Relaxed structures: Fm-3m NdS(100) on Im-3m Ta(100)

5 cells of NdS(100) on 8 of Ta(100), with [031] along [01-1]; the film is strained by +2.7% and +2.7% in the plane and −0.6% along its normal. The learned potential PET-MAD placed the film on the substrate, for up to three pairs of terminations. DFT then relaxed up to 6 Å on each side of the interface, with the rest of the substrate held and the rest of the film rigid, and the same atoms of each slab alone.

The interface (25 Nd, 25 S and 56 Ta atoms), relaxed in r2SCAN+rVV10:
106
Lattice="6.588 6.588 0 -6.588 6.588 0 0 0 38.4" pbc="T T F"
Ta -0.006 3.293 7.229
Ta 3.288 3.293 7.229
Ta -3.3 6.587 7.229
Ta -0.006 6.587 7.229
Ta 3.288 6.587 7.229
Ta 6.582 6.587 7.229
Ta -0.006 9.881 7.229
Ta 3.288 9.881 7.229
Ta 1.643 1.644 8.669
Ta -1.651 4.938 8.669
Ta 1.643 4.938 8.669
Ta 4.937 4.938 8.669
Ta -1.651 8.232 8.669
Ta 1.643 8.232 8.669
Ta 4.937 8.232 8.669
Ta 1.643 11.526 8.669
Ta -0.002 3.292 10.335
Ta 3.292 3.292 10.335
Ta -3.296 6.586 10.335
Ta -0.002 6.586 10.335
Ta 3.292 6.586 10.335
Ta 6.586 6.586 10.335
Ta -0.002 9.88 10.335
Ta 3.292 9.88 10.335
Ta -1.647 1.647 12.013
Ta 1.647 1.647 12.013
Ta -4.941 4.941 12.013
Ta -1.647 4.941 12.013
Ta 1.647 4.941 12.013
Ta 4.941 4.941 12.013
Ta -1.647 8.235 12.013
Ta 1.647 8.235 12.013
Ta -0.021 3.276 13.559
Ta -0.034 6.661 13.648
Ta -3.236 9.914 13.616
Ta 0.034 13.127 13.642
Ta -3.284 6.579 13.653
Ta 3.286 6.597 13.661
Ta 3.241 9.848 13.668
Ta 0.014 9.888 13.817
Ta 1.603 5.019 15.147
Ta -1.757 4.929 15.224
Ta 4.941 8.078 15.229
Ta -4.825 8.242 15.159
Ta 4.982 4.999 15.44
Ta -4.817 4.894 15.482
Ta 1.56 8.183 15.474
Ta -1.702 8.336 15.457
Ta -0.025 3.246 16.414
Ta 2.983 3.607 16.91
Ta -0.316 6.381 16.912
Ta 3.168 6.445 16.946
Ta -6.183 6.787 16.906
Ta -3.208 6.7 17.048
Ta 3.517 9.521 16.976
Ta 0.01 9.982 17.023
S 2.674 4.891 19.159
S -1.392 6.185 19.219
S -5.206 7.434 19.226
Nd 0.007 3.527 19.356
Nd -4.133 4.802 19.431
Nd 5.247 6.171 19.374
Nd 1.319 7.62 19.39
S 3.921 8.899 19.394
Nd -2.511 8.803 19.484
S -0.06 10.147 19.484
Nd 2.619 4.883 22.13
Nd -5.267 7.513 22.141
S -0.017 3.561 22.21
Nd -1.342 6.204 22.154
S 5.264 6.195 22.239
Nd 3.925 8.817 22.188
Nd -0.007 10.124 22.229
S -3.957 4.873 22.267
S 1.3 7.49 22.252
S -2.667 8.84 22.286
Nd -0.014 3.562 25.07
Nd -3.967 4.88 25.07
S 2.621 4.88 25.07
S -1.332 6.197 25.07
Nd 5.256 6.197 25.07
S -5.285 7.515 25.07
Nd 1.304 7.515 25.07
Nd -2.649 8.832 25.07
S 3.939 8.832 25.07
S -0.014 10.15 25.07
S -0.014 3.567 27.987
S -3.966 4.885 27.987
Nd 2.624 4.887 28.009
Nd -1.329 6.204 28.009
S 5.257 6.203 27.987
Nd -5.282 7.522 28.009
S 1.304 7.52 27.987
S -2.649 8.838 27.987
Nd 3.942 8.839 28.009
Nd -0.011 10.157 28.009
Nd -0.013 3.568 30.791
Nd -3.965 4.885 30.791
Nd 5.258 6.203 30.791
Nd 1.305 7.52 30.791
Nd -2.648 8.838 30.791
S 2.624 4.884 31.038
S -1.329 6.201 31.038
S -5.282 7.519 31.038
S 3.941 8.836 31.038
S -0.011 10.154 31.038

The strained slab of Fm-3m NdS(100) alone (25 Nd and 25 S atoms), relaxed in r2SCAN+rVV10:
50
Lattice="6.588 6.588 0 -6.588 6.588 0 0 0 25.6" pbc="T T F"
S 2.607 4.855 6.966
S -1.346 6.172 6.966
S -5.299 7.49 6.966
S 3.925 8.807 6.966
S -0.028 10.125 6.966
Nd -0.028 3.537 7.263
Nd -3.981 4.854 7.263
Nd 5.242 6.172 7.263
Nd 1.29 7.49 7.263
Nd -2.663 8.807 7.263
Nd 2.607 4.854 9.905
Nd -1.345 6.171 9.905
Nd -5.298 7.489 9.905
Nd 3.925 8.806 9.905
Nd -0.028 10.124 9.905
S -0.028 3.536 9.994
S -3.981 4.854 9.994
S 5.243 6.171 9.994
S 1.29 7.489 9.994
S -2.663 8.806 9.994
Nd -0.027 3.533 12.801
Nd -3.98 4.851 12.801
S 2.608 4.851 12.801
S -1.345 6.168 12.801
Nd 5.243 6.168 12.801
S -5.298 7.486 12.801
Nd 1.29 7.486 12.801
Nd -2.663 8.803 12.801
S 3.925 8.803 12.801
S -0.027 10.121 12.801
S -0.027 3.539 15.717
S -3.98 4.856 15.717
Nd 2.611 4.858 15.74
Nd -1.342 6.175 15.74
S 5.244 6.174 15.717
Nd -5.295 7.493 15.74
S 1.291 7.491 15.717
S -2.662 8.809 15.717
Nd 3.928 8.811 15.74
Nd -0.025 10.128 15.74
Nd -0.026 3.539 18.522
Nd -3.979 4.856 18.522
Nd 5.245 6.174 18.522
Nd 1.292 7.492 18.522
Nd -2.661 8.809 18.522
S 2.611 4.855 18.768
S -1.342 6.173 18.768
S -5.295 7.49 18.768
S 3.928 8.808 18.768
S -0.025 10.125 18.768
